Relaxed crystal structures

Tm2Ru3Ge5 (Ibam), relaxed in r2SCAN:
{"group": "Ibam", "cell": {"a": 9.745, "b": 12.408, "c": 5.691}, "sites": [["Tm", "8j", 0.2307, 0.3588, 0], ["Ru", "4a", 0, 0, 0.25], ["Ru", "8j", 0.0913, 0.6482, 0], ["Ge", "4b", 0.5, 0, 0.25], ["Ge", "8g", 0, 0.2063, 0.25], ["Ge", "8j", 0.1765, 0.0871, 0]]}

Pr2Ru3Ge5 (P4/mnc), relaxed in r2SCAN:
{"group": "P4/mnc", "cell": {"a": 11.077, "c": 5.924}, "sites": [["Pr", "8h", 0.0704, 0.2342, 0], ["Ru", "8h", 0.3761, 0.3557, 0], ["Ru", "4d", 0, 0.5, 0.25], ["Ge", "8g", 0.1746, 0.6746, 0.25], ["Ge", "4e", 0, 0, 0.2664], ["Ge", "8h", 0.1799, 0.4727, 0]]}

Pr2Ru3Ge5 (P4/mnc), relaxed in PBEsol:
{"group": "P4/mnc", "cell": {"a": 11.016, "c": 5.852}, "sites": [["Pr", "8h", 0.0694, 0.2342, 0], ["Ru", "8h", 0.3774, 0.3557, 0], ["Ru", "4d", 0, 0.5, 0.25], ["Ge", "8g", 0.1749, 0.6749, 0.25], ["Ge", "4e", 0, 0, 0.2604], ["Ge", "8h", 0.1805, 0.4709, 0]]}

Ca3La2Ge5 (Cmcm), relaxed in r2SCAN:
{"group": "Cmcm", "cell": {"a": 22.994, "b": 11.059, "c": 4.04}, "sites": [["La", "8g", 0.1994, 0.1386, 0.25], ["Ca", "4c", 0, 0.1373, 0.25], ["Ca", "8g", 0.3994, 0.1344, 0.25], ["Ge", "4c", 0, 0.4269, 0.25], ["Ge", "8g", 0.1988, 0.4223, 0.25], ["Ge", "8g", 0.403, 0.4242, 0.25]]}

Ca3La2Ge5 (Cmcm), relaxed in r2SCAN:
{"group": "Cmcm", "cell": {"a": 4.563, "b": 11.116, "c": 20.256}, "sites": [["La", "8f", 0, 0.1415, 0.0508], ["Ca", "4c", 0, 0.1352, 0.25], ["Ca", "8f", 0, 0.1359, 0.6522], ["Ge", "4c", 0, 0.4231, 0.25], ["Ge", "8f", 0, 0.426, 0.0512], ["Ge", "8f", 0, 0.4249, 0.6515]]}

Ca3Y2Ge5 (Cmcm), relaxed in r2SCAN:
{"group": "Cmcm", "cell": {"a": 4.425, "b": 54.086, "c": 3.966}, "sites": [["Y", "4c", 0, 0.0272, 0.25], ["Y", "4c", 0, 0.4285, 0.25], ["Ca", "4c", 0, 0.2272, 0.25], ["Ca", "4c", 0, 0.6266, 0.25], ["Ca", "4c", 0, 0.8282, 0.25], ["Ge", "4c", 0, 0.0816, 0.25], ["Ge", "4c", 0, 0.2852, 0.25], ["Ge", "4c", 0, 0.4833, 0.25], ["Ge", "4c", 0, 0.6848, 0.25], ["Ge", "4c", 0, 0.8864, 0.25]]}

Ca3Lu2Ge5 (Cmcm), relaxed in r2SCAN:
{"group": "Cmcm", "cell": {"a": 4.357, "b": 53.717, "c": 3.921}, "sites": [["Lu", "4c", 0, 0.0263, 0.25], ["Lu", "4c", 0, 0.4299, 0.25], ["Ca", "4c", 0, 0.227, 0.25], ["Ca", "4c", 0, 0.625, 0.25], ["Ca", "4c", 0, 0.8295, 0.25], ["Ge", "4c", 0, 0.0791, 0.25], ["Ge", "4c", 0, 0.2858, 0.25], ["Ge", "4c", 0, 0.4829, 0.25], ["Ge", "4c", 0, 0.6838, 0.25], ["Ge", "4c", 0, 0.8885, 0.25]]}

Ca3Lu2Ge5 (Pbcm), relaxed in r2SCAN:
{"group": "Pbcm", "cell": {"a": 22.041, "b": 10.611, "c": 3.933}, "sites": [["Lu", "4d", 0.0456, 0.3871, 0.25], ["Lu", "4d", 0.1408, 0.8886, 0.25], ["Ca", "4d", 0.2405, 0.3867, 0.25], ["Ca", "4d", 0.3404, 0.8868, 0.25], ["Ca", "4d", 0.4492, 0.3864, 0.25], ["Ge", "4d", 0.0481, 0.6609, 0.25], ["Ge", "4d", 0.1401, 0.1653, 0.25], ["Ge", "4d", 0.2375, 0.6685, 0.25], ["Ge", "4d", 0.3461, 0.1744, 0.25], ["Ge", "4d", 0.4458, 0.674, 0.25]]}

Ca3Lu2Ge5 (Pnma), relaxed in r2SCAN:
{"group": "Pnma", "cell": {"a": 41.037, "b": 3.92, "c": 5.716}, "sites": [["Lu", "4c", 0.0332, 0.25, 0.118], ["Lu", "4c", 0.44, 0.25, 0.1205], ["Ca", "4c", 0.2359, 0.25, 0.1119], ["Ca", "4c", 0.6312, 0.25, 0.1138], ["Ca", "4c", 0.8409, 0.25, 0.1193], ["Ge", "4c", 0.0085, 0.25, 0.6468], ["Ge", "4c", 0.2059, 0.25, 0.6232], ["Ge", "4c", 0.4144, 0.25, 0.6473], ["Ge", "4c", 0.6022, 0.25, 0.6311], ["Ge", "4c", 0.81, 0.25, 0.6307]]}
